Relaxed surfaces of ScThLa2Ni3Cu (Pmm2)

Miller indices refer to the conventional cell with roughly a = 3.7 Å, b = 4.3 Å, c = 10.9 Å. A slab's termination, or an adsorbate's site, needn't be the most stable one. Unless it was free, the lattice is the bulk crystal's, which may come from another functional.

A (001) slab (1 Cu, 2 La, 3 Ni, 1 Sc and 1 Th atoms), relaxed in r2SCAN with the first 4 atoms held:
8
Lattice="3.677 0 0 0 4.2608 0 0 0 23.7604" pbc="T T F"
Ni 1.838 2.13 10.078
Sc 0 0 10.558
Th 1.838 2.13 12.711
Ni 0 0 13.382
La 0 2.13 7.827
Ni 1.838 0 8.704
Cu 0 2.13 15.003
La 1.838 0 15.913

A (111) slab (4 Cu, 8 La, 12 Ni, 4 Sc and 4 Th atoms), relaxed in r2SCAN with the first 16 atoms held:
32
Lattice="5.628 0 0 2.4023 11.2814 0 0 0 24.8467" pbc="T T F"
Cu 4.839 4.541 10.518
Ni 6.04 10.68 10.644
La 2.025 5.423 10.742
Sc 3.226 11.146 10.763
Th 3.637 1.951 11.294
La 4.839 8.149 11.436
Ni 0.823 2.601 11.46
Ni 2.025 8.915 11.631
Cu 2.436 3.855 13.215
Ni 3.637 9.993 13.342
La 5.25 4.736 13.44
Sc 6.451 10.459 13.461
Th 1.235 1.264 13.992
La 2.436 7.462 14.134
Ni 4.049 1.914 14.157
Ni 5.25 8.229 14.329
Cu 1.714 5.172 7.936
La 4.494 5.977 7.934
Sc 3.132 0.501 8.249
Ni 0.28 0.051 8.333
Th 6.036 2.606 8.664
La 7.283 8.791 8.67
Ni 3.271 3.291 8.852
Ni 4.427 9.557 8.976
Ni 6.92 9.395 15.893
Cu 5.617 3.166 15.974
Sc 4.033 9.838 15.991
La 2.8 4.046 16.253
Th 4.411 0.586 16.594
Ni 1.576 1.206 16.591
Ni 2.855 7.353 16.644
La 5.694 6.912 16.882

A (112) slab (5 Cu, 10 La, 15 Ni, 5 Sc and 5 Th atoms), relaxed in r2SCAN with the first 15 atoms held:
40
Lattice="5.628 0 0 -0.8233 12.2685 0 0 0 27.0618" pbc="T T F"
Cu 4.839 3.229 11.308
Th 3.637 0.531 11.496
La 2.025 4.04 11.721
Ni 0.823 1.128 11.8
Ni 0.412 9.189 12.781
La 4.839 6.545 12.997
Sc 3.226 9.617 12.999
Ni 2.025 7.251 13.356
Cu 2.436 1.965 13.788
Th 0.412 11.536 13.976
La 5.25 2.776 14.201
Ni 3.226 12.134 14.281
Ni 3.637 7.926 15.262
La 2.436 5.282 15.477
Sc 0.823 8.354 15.48
La 4.084 9.144 7.953
Sc 2.299 12.187 8.16
Ni -0.677 11.615 8.33
Ni 1.188 10.01 8.534
Cu 1.771 4.42 8.897
Th 0.391 1.746 9.116
La 4.548 5.239 9.15
Ni 3.25 2.404 9.41
Ni 3.02 10.514 10.131
La 1.629 7.804 10.396
Sc 0.016 10.831 10.659
Ni 4.442 8.394 10.761
Ni -0.36 5.891 15.871
Cu 0.062 0.727 16.41
Th 3.588 10.36 16.385
La 2.864 1.575 16.832
Ni 0.725 10.824 16.895
Ni 1.325 6.744 17.623
Sc 4.087 7.22 17.748
Ni 2.863 4.717 17.969
La 0.072 4.164 18.121
Cu 2.377 11.494 18.763
Th 1.256 8.895 18.907
Ni 4.112 9.623 18.921
La -0.444 12.191 19.28

A (111) slab (8 Cu, 16 La, 24 Ni, 8 Sc and 8 Th atoms), relaxed in r2SCAN with the first 24 atoms held:
64
Lattice="11.256 0 0 2.4023 11.2814 0 0 0 26.4306" pbc="T T F"
Th 3.637 1.951 11.294
Th 9.265 1.951 11.294
La 4.839 8.149 11.436
La 10.466 8.149 11.436
Ni 0.823 2.601 11.46
Ni 6.451 2.601 11.46
Ni 2.025 8.915 11.631
Ni 7.652 8.915 11.631
Cu 2.436 3.855 13.215
Cu 8.064 3.855 13.215
Ni 3.637 9.993 13.342
Ni 9.265 9.993 13.342
La 5.25 4.736 13.44
La 10.878 4.736 13.44
Sc 6.451 10.459 13.461
Sc 12.079 10.459 13.461
Th 1.235 1.264 13.992
Th 6.863 1.264 13.992
La 2.436 7.462 14.134
La 8.064 7.462 14.134
Ni 4.049 1.914 14.157
Ni 9.677 1.914 14.157
Ni 5.25 8.229 14.329
Ni 10.878 8.229 14.329
La 9.817 5.684 7.842
La 4.342 5.813 7.905
Cu 1.486 5.294 7.989
Sc 8.735 0.526 8.195
Sc 3.117 0.562 8.199
Ni 0.199 0.04 8.447
Ni 5.822 0.086 8.457
La 12.896 8.752 8.63
Th 6.056 2.598 8.73
Th 11.675 2.59 8.686
La 7.279 8.851 8.671
Ni 3.249 3.332 8.848
Ni 8.911 3.221 8.889
Ni 4.411 9.643 8.977
Ni 10.023 9.668 8.999
Ni 11.861 10.69 10.439
Cu 4.825 4.61 10.475
Cu 10.456 4.605 10.455
Ni 6.222 10.713 10.451
La 7.611 5.429 10.642
La 1.985 5.443 10.721
Sc 3.28 11.13 10.859
Sc 8.907 11.137 10.876
Cu 11.28 3.158 15.95
Ni 6.941 9.394 15.877
Ni 12.58 9.387 15.89
Cu 5.63 3.207 15.97
Sc 4.08 9.837 15.992
Sc 9.667 9.84 16.001
La 2.826 4.052 16.246
La 8.461 4.015 16.34
Th 4.465 0.588 16.612
Th 10.069 0.577 16.643
Ni 1.628 1.213 16.572
Ni 2.89 7.363 16.637
Ni 8.511 7.363 16.638
Ni 7.127 1.158 16.663
La 5.722 6.897 16.89
La 11.34 6.925 16.884
Cu 8.255 1.952 18.513

A (113) slab (5 Cu, 10 La, 15 Ni, 5 Sc and 5 Th atoms), relaxed in r2SCAN with the first 16 atoms held:
40
Lattice="5.628 0 0 1.579 13.7573 0 0 0 27.2058" pbc="T T F"
Th 6.04 9.724 11.895
La 2.436 3.302 12.244
Cu 1.613 12.412 12.197
Ni 3.226 10.257 12.303
Ni 3.637 5.942 12.509
Ni 5.25 3.931 12.725
La 4.427 13.135 12.749
Sc 0.823 6.323 12.801
Th 3.637 8.034 14.108
Cu 4.839 10.722 14.409
La 5.662 1.613 14.456
Ni 6.451 8.568 14.515
Ni 1.235 4.252 14.721
Ni 2.848 2.241 14.937
Sc 4.049 4.634 15.013
La 2.025 11.445 14.962
La 1.745 6.724 7.815
Ni 4.406 7.463 8.488
Sc 5.52 9.707 8.488
Ni 2.554 9.132 8.56
Th 2.793 11.348 9.756
Cu 2.606 0.24 10.028
La 4.825 5.055 10.007
Ni 6.254 7.763 10.124
Ni 5.662 11.936 10.171
La 5.391 0.988 10.437
Ni 2.024 5.73 10.566
Sc 3.268 8.001 10.727
Th 1.188 6.38 16.259
Cu 2.435 8.927 16.668
La 3.248 0.063 16.827
Ni 0.421 0.588 16.802
Ni 4.527 2.651 16.848
Ni 3.974 6.795 16.828
Sc 1.662 3.086 17.062
La 5.247 9.659 17.208
Th 4.469 4.535 18.498
Ni 1.685 5.222 18.647
Cu 5.588 7.13 18.798
La 2.754 7.697 19.395

A (110) slab (4 Cu, 8 La, 12 Ni, 4 Sc and 4 Th atoms), relaxed in r2SCAN with the first 16 atoms held:
32
Lattice="5.628 0 0 0 10.9325 0 0 0 25.383" pbc="T T F"
Cu 4.839 5.75 10.604
La 2.025 6.66 10.604
La 4.839 9.472 10.604
Ni 2.025 10.263 10.604
Ni 3.637 0.797 11.996
Sc 0.823 1.278 11.996
Th 3.637 3.431 11.996
Ni 0.823 4.102 11.996
Cu 2.436 5.75 13.387
La 5.25 6.66 13.387
La 2.436 9.472 13.387
Ni 5.25 10.263 13.387
Ni 1.235 0.797 14.779
Sc 4.049 1.278 14.779
Th 1.235 3.431 14.779
Ni 4.049 4.102 14.779
La 4.445 6.676 7.774
La 1.518 9.621 7.8
Cu 1.657 5.812 7.952
Ni 4.342 9.898 8.162
Th 0.415 3.417 9.242
Ni 3.249 4.186 9.316
Ni 0.315 0.835 9.372
Sc 3.198 1.3 9.369
Ni 2.861 10.256 16.126
Cu 0.003 5.749 16.231
La 5.616 9.415 16.218
La 2.793 6.576 16.333
Ni 4.573 0.875 17.203
Ni 1.63 3.942 17.318
Sc 1.729 1.259 17.365
Th 4.468 3.417 17.461

A (121) slab (6 Cu, 12 La, 18 Ni, 6 Sc and 6 Th atoms), relaxed in r2SCAN with the first 20 atoms held:
48
Lattice="8.4991 0 0 3.1816 11.0868 0 0 0 26.3877" pbc="T T F"
Ni 7.454 3.125 11.181
Ni 9.044 9.354 11.297
Cu 3.204 4.75 11.455
Ni 4.795 10.8 11.541
Th 1.613 2.31 11.979
La 3.204 8.421 12.074
Sc 4.272 0.034 12.53
La 5.863 5.494 12.516
Ni 4.272 2.819 12.999
Ni 5.863 9.048 13.115
Cu 8.522 4.444 13.273
Ni 10.112 10.494 13.359
Th 6.931 2.004 13.796
La 8.522 8.114 13.892
La 2.681 5.188 14.333
Sc 4.272 10.814 14.347
Ni 1.09 2.512 14.817
Ni 2.681 8.741 14.932
Cu 5.34 4.137 15.091
Ni 6.931 10.187 15.176
Ni 8.077 0.5 8.344
Cu 7.663 6.484 8.321
La 9.438 9.277 8.46
Th 8.241 3.066 8.594
La 3.683 5.82 8.709
Sc 2.088 0.617 9.017
Ni 2.242 3.391 9.502
Ni 3.583 9.617 9.516
Cu 6.305 4.966 9.596
Ni 7.718 11.013 9.944
Th 4.794 2.526 10.157
La 6.294 8.623 10.201
La 9.092 5.894 10.672
Sc 7.46 0.361 10.795
Th 3.736 1.718 15.571
La 5.361 7.642 15.666
Sc 9.601 10.528 16.033
La 8.014 4.846 16.226
Ni 6.437 2.271 16.512
Ni 8.105 8.392 16.594
Ni 3.87 9.886 16.829
Cu 2.163 3.843 16.943
Th 0.497 1.362 17.325
La 10.668 7.574 17.611
Sc 6.416 10.156 17.733
Ni 3.056 1.769 18.046
La 4.799 4.261 18.049
Ni 4.778 7.906 18.076

A (212) slab (7 Cu, 14 La, 21 Ni, 7 Sc and 7 Th atoms), relaxed in r2SCAN with the first 21 atoms held:
56
Lattice="9.281 0 0 1.4568 11.442 0 0 0 27.0988" pbc="T T F"
Ni 7.554 2.632 11.419
Th 1.686 9.907 11.823
Sc 2.914 0.772 11.994
La 0.957 3.637 11.992
La 3.642 6.573 11.969
Cu 6.326 7.692 12.507
Ni 5.598 1.48 12.659
Ni 4.37 9.515 12.827
Ni 3.642 3.13 13.032
Th 7.055 10.405 13.436
Sc 8.282 1.27 13.607
La 6.326 4.135 13.605
La 9.011 7.071 13.582
Cu 2.414 8.19 14.12
Ni 1.686 1.978 14.272
Ni 9.739 10.013 14.44
Ni 9.011 3.628 14.645
Th 3.143 10.903 15.049
Sc 4.37 1.768 15.22
La 2.414 4.633 15.218
La 5.099 7.569 15.195
Ni 7.486 11.051 8.423
La 2.202 5.762 8.649
Ni 8.378 0.058 8.652
La 8.886 2.585 8.789
Th 9.385 8.995 8.786
Sc 3.086 11.191 8.95
Cu 4.783 6.597 9.357
Ni 4.151 0.438 9.664
Ni 2.791 8.431 9.666
Ni 2.218 2.148 9.836
La 4.817 3.096 10.216
Th 5.657 9.335 10.171
La 7.529 5.971 10.374
Sc 6.814 0.246 10.643
Ni 0.197 0.937 10.919
Cu 0.915 7.085 10.854
Ni 8.266 8.888 11.26
Cu 7.764 8.629 15.811
Ni 7.037 2.479 15.862
Ni 5.841 10.524 16.239
Ni 5.079 4.304 16.342
Th 8.559 11.327 16.504
Sc 0.407 2.216 16.727
La 7.78 5.14 16.835
La 1.149 8.157 17.046
Ni 3.031 2.87 17.301
Cu 3.896 9.176 17.421
Ni 1.259 4.915 17.513
Ni 1.998 11.023 17.571
Sc 5.643 2.497 18.047
Th 2.927 0.452 18.298
La 3.581 5.422 18.474
La 6.615 8.894 18.532
Ni 5.601 0.01 18.776
Cu 9.36 10.648 19.046

A (010) slab (3 Cu, 6 La, 9 Ni, 3 Sc and 3 Th atoms), relaxed in r2SCAN with the first 8 atoms held:
24
Lattice="3.677 0 0 0 10.9325 0 0 0 26.2919" pbc="T T F"
Ni 1.838 0.669 12.081
La 1.838 4.273 12.081
Ni 0 6.831 12.081
Sc 0 9.655 12.081
La 0 1.461 14.211
Cu 0 5.183 14.211
Th 1.838 7.502 14.211
Ni 1.838 10.135 14.211
La 1.838 4.739 7.559
Ni 1.838 0.647 8.038
Ni 0 6.861 8.124
Sc 0 9.639 8.106
La 0 1.644 9.826
Cu 0 5.015 9.853
Ni 1.838 10.156 10
Th 1.838 7.414 10.07
Sc 0 9.662 16.286
Ni 1.838 0.849 16.407
La 1.838 4.244 16.394
Ni 0 6.821 16.376
Ni 1.838 10.043 18.152
Th 1.838 7.45 18.293
La 0 1.38 18.477
Cu 0 5.114 18.488

A (108) slab (9 Cu, 18 La, 27 Ni, 9 Sc and 9 Th atoms), relaxed in r2SCAN with the first 44 atoms held:
72
Lattice="4.2608 0 0 0 31.3818 0 0 0 31.5779" pbc="T T F"
La 2.13 20.895 12.944
Sc 0 28.742 12.949
Th 2.13 3.28 13.046
Ni 0 5.237 13.034
Ni 0 22.894 13.045
Ni 2.13 26.852 13.139
Cu 2.13 9.258 13.298
La 0 11.299 13.51
La 2.13 17.448 14.225
Sc 0 25.296 14.23
Ni 0 1.791 14.315
Ni 0 19.447 14.326
Th 2.13 31.216 14.326
Ni 2.13 23.405 14.42
Cu 2.13 5.812 14.579
La 0 7.852 14.791
La 2.13 14.002 15.506
Sc 0 21.849 15.511
Ni 0 16.001 15.607
Th 2.13 27.769 15.607
Ni 0 29.726 15.596
Ni 2.13 19.958 15.701
Cu 2.13 2.365 15.86
La 0 4.405 16.072
La 2.13 10.555 16.787
Sc 0 18.402 16.792
Ni 0 12.554 16.888
Th 2.13 24.322 16.888
Ni 0 26.279 16.877
Ni 2.13 16.512 16.982
Cu 2.13 30.3 17.141
La 0 0.959 17.353
La 2.13 7.108 18.068
Sc 0 14.956 18.073
Ni 0 9.107 18.169
Th 2.13 20.876 18.169
Ni 0 22.833 18.158
Ni 2.13 13.065 18.263
Cu 2.13 26.853 18.422
La 0 28.894 18.634
Sc 0 11.509 19.354
Ni 0 19.386 19.439
Ni 2.13 9.618 19.544
Th 2.13 17.429 19.45
La 2.13 3.331 7.836
Ni 0 5.356 8.611
La 2.13 31.183 9.034
Ni 0 1.75 9.213
Ni 2.13 5.269 9.604
La 2.13 27.752 10.382
Ni 2.13 2.24 10.526
Ni 0 29.773 10.547
Sc 0 3.991 10.56
Sc 0 0.745 11.645
Th 2.13 6.708 11.674
La 2.13 24.323 11.66
Ni 2.13 30.249 11.83
Ni 0 26.367 11.855
Ni 0 8.666 12.348
Cu 2.13 23.392 19.679
La 0 25.433 19.889
Sc 0 8.423 20.507
Th 2.13 14.027 20.688
Ni 0 15.959 20.752
Cu 2.13 19.938 20.961
La 0 21.979 21.171
Th 2.13 10.685 22.022
Ni 0 12.421 21.954
Cu 2.13 16.477 22.289
La 0 18.525 22.465
Cu 2.13 13.105 23.351
La 0 15.027 23.754

A (108) slab (13 Cu, 26 La, 39 Ni, 13 Sc and 13 Th atoms), relaxed in r2SCAN with the first 48 atoms held:
104
Lattice="4.2608 0 0 0 31.3818 0 0 0 36.7018" pbc="T T F"
Cu 2.13 5.812 14.579
La 0 7.852 14.791
La 2.13 14.002 15.506
Sc 0 21.849 15.511
Ni 0 16.001 15.607
Th 2.13 27.769 15.607
Ni 0 29.726 15.596
Ni 2.13 19.958 15.701
Cu 2.13 2.365 15.86
La 0 4.405 16.072
La 2.13 10.555 16.787
Sc 0 18.402 16.792
Ni 0 12.554 16.888
Th 2.13 24.322 16.888
Ni 0 26.279 16.877
Ni 2.13 16.512 16.982
Cu 2.13 30.3 17.141
La 0 0.959 17.353
La 2.13 7.108 18.068
Sc 0 14.956 18.073
Ni 0 9.107 18.169
Th 2.13 20.876 18.169
Ni 0 22.833 18.158
Ni 2.13 13.065 18.263
Cu 2.13 26.853 18.422
La 0 28.894 18.634
La 2.13 3.662 19.349
Ni 0 5.661 19.45
Sc 0 11.509 19.354
Ni 0 19.386 19.439
Ni 2.13 9.618 19.544
Th 2.13 17.429 19.45
Cu 2.13 23.407 19.703
La 0 25.447 19.915
La 2.13 0.215 20.63
Sc 0 8.062 20.635
Ni 0 2.214 20.731
Th 2.13 13.982 20.731
Ni 0 15.939 20.72
Ni 2.13 6.172 20.825
Cu 2.13 19.96 20.983
La 0 22 21.196
Sc 0 4.616 21.915
La 2.13 28.15 21.911
Th 2.13 10.536 22.012
Ni 0 12.493 22.001
Ni 0 30.149 22.012
Ni 2.13 2.725 22.106
La 2.13 3.402 7.915
Ni 0 5.428 8.719
La 2.13 31.24 9.072
Ni 0 1.825 9.27
Ni 2.13 5.32 9.707
La 2.13 27.769 10.366
Ni 2.13 2.316 10.589
Ni 0 29.799 10.564
Sc 0 4.051 10.659
Sc 0 0.776 11.669
Th 2.13 6.814 11.72
La 2.13 24.331 11.657
Ni 0 26.355 11.833
Ni 2.13 30.219 11.844
Ni 0 8.761 12.386
La 2.13 20.88 12.952
Sc 0 28.716 12.955
Th 2.13 3.297 13.131
Ni 0 5.362 13.128
Ni 0 22.918 13.127
Ni 2.13 26.851 13.108
Cu 2.13 9.451 13.334
La 0 11.386 13.336
La 2.13 17.413 14.204
Sc 0 25.292 14.228
Ni 0 1.78 14.316
Th 2.13 31.194 14.317
Ni 0 19.466 14.421
Ni 2.13 23.395 14.396
Cu 2.13 16.519 22.24
La 0 18.57 22.469
Ni 0 26.554 23.141
Sc 0 1.192 23.171
La 2.13 24.762 23.156
Th 2.13 7.089 23.297
Ni 0 9.056 23.309
Ni 2.13 30.68 23.372
Cu 2.13 13.056 23.522
La 0 15.096 23.72
Sc 0 29.083 24.477
Th 2.13 3.652 24.583
Ni 0 5.603 24.599
Ni 2.13 27.261 24.732
Cu 2.13 9.607 24.812
La 0 11.647 25.013
Sc 0 26.104 25.614
Th 2.13 0.241 25.8
Ni 0 2.175 25.874
Cu 2.13 6.158 26.1
La 0 8.196 26.304
Ni 0 30.03 27.081
Th 2.13 28.298 27.226
Cu 2.13 2.683 27.412
La 0 4.732 27.599
Cu 2.13 30.74 28.482
La 0 1.251 28.892

A (131) slab (8 Cu, 16 La, 24 Ni, 8 Sc and 8 Th atoms), relaxed in r2SCAN with the first 28 atoms held:
64
Lattice="11.5343 0 0 -3.5165 11.2903 0 0 0 25.3896" pbc="T T F"
Sc 0.039 1.997 10.57
La 5.726 1.972 10.56
Th 0.321 8.277 10.829
Ni 2.715 2.83 10.91
La 6.633 8.447 10.898
Ni 9.142 3.036 10.993
Cu 1.933 10.576 11.766
Ni 8.187 10.727 11.828
Sc -1.133 5.224 11.885
La 4.554 5.199 11.875
Th 2.666 0.215 12.144
La 8.978 0.384 12.213
Ni 1.543 6.058 12.225
Ni 7.969 6.263 12.309
Cu 4.277 2.513 13.081
Ni 10.532 2.665 13.143
La 3.382 8.427 13.19
Sc -2.306 8.452 13.201
Th 1.493 3.442 13.46
La 7.805 3.612 13.529
Ni 0.371 9.285 13.54
Ni 6.797 9.491 13.624
Cu 3.105 5.74 14.396
Sc 0.039 0.389 14.516
La 5.726 0.364 14.506
Ni 9.36 5.892 14.458
Th 0.321 6.67 14.775
La 6.633 6.839 14.844
Cu 5.99 2.958 7.939
La 4.435 6.7 7.871
Sc -1.118 6.881 8.092
La 9.182 2.177 8.235
Ni 0.384 1.001 8.254
Th 2.833 1.648 8.442
Ni 1.607 7.54 8.525
Ni 7.88 7.752 8.58
La 2.982 10.065 8.913
Cu 4.196 4.129 9.066
Ni -1.158 4.574 9.369
Sc -2.345 10.009 9.36
Th 1.446 5.068 9.531
La 7.68 5.189 9.512
Ni 0.328 10.829 9.729
Ni 6.789 11.198 9.666
Ni -2.105 7.337 10.449
Cu 3.236 7.439 10.411
Ni 2.702 1.223 14.926
Ni 8.975 1.357 15.032
Ni 8.323 8.969 15.598
Sc -1.089 3.625 15.675
Cu 1.981 8.91 15.797
La 4.627 3.683 15.931
Ni 1.601 4.467 16.048
Th -0.808 9.909 16.064
Ni 7.929 4.622 16.202
La 5.651 10.041 16.284
Ni 10.624 1.282 16.814
Cu 4.308 1.007 17.012
Sc 9.226 6.792 16.973
Ni 6.063 5.715 17.148
Ni 0.228 7.609 17.136
Th 1.506 2.101 17.216
La 3.123 6.596 17.31
La 7.868 2.352 17.461
